Relaxed structures from a DFT study of Ti at the coincidence interface of Cu(111) with N-terminated WC-type TaN(0001)

They can include metastable forms and reference structures, such as a clean host or a free molecule. Learned potentials proposed many of the starting structures, and made any amorphous part.

A slab (Cu83N36Ta27Ti, net moment 0.8 μB), relaxed in r2SCAN with the first 30 atoms held:
147
Lattice="7.5849 4.3791 0 -7.5849 4.3791 0 0 0 35.15" pbc="T T F"
Ta 0.838 1.462 13.418
Ta -1.683 2.925 13.418
Ta 3.374 2.925 13.418
Ta -4.218 4.389 13.418
Ta 0.839 4.39 13.418
Ta 5.895 4.39 13.418
Ta -1.69 5.841 13.418
Ta 3.366 5.841 13.418
Ta 0.846 7.304 13.418
N -3.373 2.926 14.565
N 1.684 2.925 14.565
N -0.845 7.305 14.565
N -0.845 1.466 14.683
N -5.901 4.385 14.675
N -0.845 4.385 14.675
N 4.212 4.385 14.675
N -3.373 5.845 14.683
N 1.684 5.845 14.683
Cu 0.448 0.782 16.236
Cu -0.899 2.927 16.236
Cu 4.157 2.927 16.236
Cu -4.612 5.067 16.236
Cu 0.445 5.067 16.236
Cu 5.502 5.067 16.236
Cu -2.08 5.161 16.236
Cu 2.977 5.161 16.236
Cu 1.629 7.306 16.236
Cu -3.373 2.926 16.441
Cu 1.684 2.925 16.441
Cu -0.845 7.305 16.441
N -0.844 1.464 6.495
N -3.372 2.923 6.495
N 1.685 2.924 6.496
N -5.9 4.383 6.495
N -0.844 4.383 6.495
N 4.213 4.383 6.495
N -3.372 5.843 6.495
N 1.685 5.843 6.495
N -0.844 7.303 6.495
Ta 0.84 1.467 7.539
Ta -1.688 2.926 7.539
Ta 3.368 2.926 7.539
Ta -4.216 4.386 7.539
Ta 0.84 4.386 7.539
Ta 5.896 4.386 7.539
Ta -1.688 5.846 7.539
Ta 3.368 5.846 7.539
Ta 0.84 7.306 7.539
N -0.845 1.466 9.103
N -3.373 2.926 9.104
N 1.683 2.926 9.104
N -5.902 4.386 9.103
N -0.845 4.385 9.103
N 4.211 4.386 9.103
N -3.373 5.845 9.103
N 1.683 5.845 9.103
N -0.845 7.305 9.104
Ta 0.841 1.466 10.509
Ta -1.688 2.925 10.509
Ta 3.369 2.925 10.509
Ta -4.216 4.385 10.509
Ta 0.841 4.385 10.509
Ta 5.897 4.385 10.509
Ta -1.687 5.845 10.509
Ta 3.369 5.845 10.509
Ta 0.84 7.305 10.509
N -0.845 1.466 11.931
N -3.373 2.925 11.925
N 1.684 2.926 11.925
N -5.901 4.385 11.93
N -0.845 4.385 11.931
N 4.212 4.385 11.93
N -3.373 5.845 11.931
N 1.683 5.845 11.931
N -0.845 7.305 11.925
Cu -5.903 4.384 18.297
Cu -0.846 4.383 18.299
Cu 4.21 4.384 18.299
Cu -2.103 2.174 18.367
Cu 0.398 2.199 18.365
Cu 2.953 2.173 18.365
Cu -3.36 4.4 18.365
Cu 1.698 4.401 18.366
Cu 6.753 4.399 18.366
Cu -2.132 6.578 18.365
Cu 0.423 6.553 18.367
Cu 2.925 6.579 18.365
Cu -0.846 1.463 20.435
Cu 1.68 1.456 20.413
Cu -4.643 3.66 20.413
Cu -2.105 3.656 20.411
Cu 0.414 3.658 20.411
Cu 2.953 3.653 20.411
Cu 5.468 3.658 20.412
Cu -3.377 5.843 20.436
Cu -0.851 5.835 20.412
Cu 1.681 5.846 20.435
Cu 4.207 5.837 20.411
Cu 0.425 8.035 20.411
Cu 0.421 0.735 22.488
Cu -3.374 2.925 22.475
Cu -0.847 2.928 22.482
Cu 1.683 2.923 22.475
Cu 4.211 2.925 22.489
Cu -4.639 5.113 22.491
Cu -2.11 5.114 22.489
Cu 0.417 5.113 22.485
Cu 2.948 5.111 22.482
Cu 5.474 5.113 22.485
Cu -0.843 7.305 22.471
Cu 1.685 7.306 22.488
Cu -2.115 2.196 24.548
Cu 0.414 2.197 24.55
Cu -0.85 4.386 24.55
Cu 1.681 4.379 24.548
Cu 4.21 4.379 24.55
Cu 6.741 4.384 24.547
Cu -2.106 6.576 24.549
Cu 0.42 6.575 24.547
Cu 2.947 6.569 24.549
Cu 2.945 2.194 24.551
Cu -5.904 4.383 24.551
Cu -3.375 4.382 24.551
Cu -0.856 1.473 26.608
Cu 1.685 1.461 26.624
Cu 2.945 3.645 26.611
Cu -4.64 3.658 26.624
Cu -2.119 3.658 26.611
Cu 0.406 3.656 26.608
Cu 5.485 3.657 26.609
Cu -3.379 5.841 26.624
Cu 1.684 5.831 26.608
Cu 4.206 5.832 26.608
Cu -0.838 5.851 26.609
Cu 0.424 8.037 26.612
Cu 0.374 0.73 28.666
Cu -3.355 2.888 28.663
Cu -0.848 2.922 28.672
Cu 1.661 2.959 28.663
Cu 4.227 2.959 28.664
Cu -2.072 5.111 28.664
Cu 0.415 5.112 28.668
Cu 2.944 5.113 28.672
Cu 5.472 5.112 28.668
Cu -0.85 7.301 28.674
Cu 1.657 7.267 28.665
Ti -4.642 5.112 28.837
